Relaxed structures: RuTi2O6

Biaxial strain was applied to RuTi2O6 in the (0001) plane. Positive strain is tensile. The atoms and the rest of the lattice relaxed, so that the only stress is the imposed one.

RuTi2O6 (P312), -1.5% biaxial strain in the (0001) plane, spin-polarized, relaxed in r2SCAN (VASP):
{"group": "P312", "cell": {"a": 4.854, "c": 4.5}, "sites": [["O", "6l", 0.0027, 0.3389, 0.2452], ["Ru", "1a", 0, 0, 0], ["Ti", "1d", "1/3", "2/3", 0.5], ["Ti", "1e", "2/3", "1/3", 0]]}

RuTi2O6 (P312), -1.5% biaxial strain in the (0001) plane, spin-polarized, relaxed in PBEsol (VASP):
{"group": "P312", "cell": {"a": 4.816, "c": 4.515}, "sites": [["O", "6l", 0.0041, 0.3382, 0.2456], ["Ru", "1a", 0, 0, 0], ["Ti", "1d", "1/3", "2/3", 0.5], ["Ti", "1e", "2/3", "1/3", 0]]}

RuTi2O6 (P312), -0.75% biaxial strain in the (0001) plane, spin-polarized, relaxed in r2SCAN (VASP):
{"group": "P312", "cell": {"a": 4.891, "c": 4.461}, "sites": [["O", "6l", 0.0025, 0.3389, 0.245], ["Ru", "1a", 0, 0, 0], ["Ti", "1d", "1/3", "2/3", 0.5], ["Ti", "1e", "2/3", "1/3", 0]]}

RuTi2O6 (P312), -0.75% biaxial strain in the (0001) plane, spin-polarized, relaxed in PBEsol (VASP):
{"group": "P312", "cell": {"a": 4.852, "c": 4.475}, "sites": [["O", "6l", 0.0039, 0.3382, 0.2454], ["Ru", "1a", 0, 0, 0], ["Ti", "1d", "1/3", "2/3", 0.5], ["Ti", "1e", "2/3", "1/3", 0]]}

RuTi2O6 (P312), +0.75% biaxial strain in the (0001) plane, spin-polarized, relaxed in r2SCAN (VASP):
{"group": "P312", "cell": {"a": 4.965, "c": 4.385}, "sites": [["O", "6l", 0.0022, 0.3387, 0.2445], ["Ru", "1a", 0, 0, 0], ["Ti", "1d", "1/3", "2/3", 0.5], ["Ti", "1e", "2/3", "1/3", 0]]}

RuTi2O6 (P312), +0.75% biaxial strain in the (0001) plane, spin-polarized, relaxed in PBEsol (VASP):
{"group": "P312", "cell": {"a": 4.926, "c": 4.395}, "sites": [["O", "6l", 0.0034, 0.3382, 0.2449], ["Ru", "1a", 0, 0, 0], ["Ti", "1d", "1/3", "2/3", 0.5], ["Ti", "1e", "2/3", "1/3", 0]]}

RuTi2O6 (P312), +1.5% biaxial strain in the (0001) plane, spin-polarized, relaxed in r2SCAN (VASP):
{"group": "P312", "cell": {"a": 5.002, "c": 4.347}, "sites": [["O", "6l", 0.002, 0.3387, 0.2443], ["Ru", "1a", 0, 0, 0], ["Ti", "1d", "1/3", "2/3", 0.5], ["Ti", "1e", "2/3", "1/3", 0]]}

RuTi2O6 (P312), +1.5% biaxial strain in the (0001) plane, spin-polarized, relaxed in PBEsol (VASP):
{"group": "P312", "cell": {"a": 4.962, "c": 4.356}, "sites": [["O", "6l", 0.0032, 0.3381, 0.2447], ["Ru", "1a", 0, 0, 0], ["Ti", "1d", "1/3", "2/3", 0.5], ["Ti", "1e", "2/3", "1/3", 0]]}

RuTi2O6 (P312), +1.5% biaxial strain in the (0001) plane, other dimensions held, spin-polarized, relaxed in r2SCAN (VASP):
{"group": "P312", "cell": {"a": 5.002, "c": 4.422}, "sites": [["O", "6l", 0.0025, 0.339, 0.2428], ["Ru", "1a", 0, 0, 0], ["Ti", "1d", "1/3", "2/3", 0.5], ["Ti", "1e", "2/3", "1/3", 0]]}

RuTi2O6 (P312), +1.5% biaxial strain in the (0001) plane, other dimensions held, spin-polarized, relaxed in PBEsol (VASP):
{"group": "P312", "cell": {"a": 4.962, "c": 4.435}, "sites": [["O", "6l", 0.0039, 0.3386, 0.2431], ["Ru", "1a", 0, 0, 0], ["Ti", "1d", "1/3", "2/3", 0.5], ["Ti", "1e", "2/3", "1/3", 0]]}
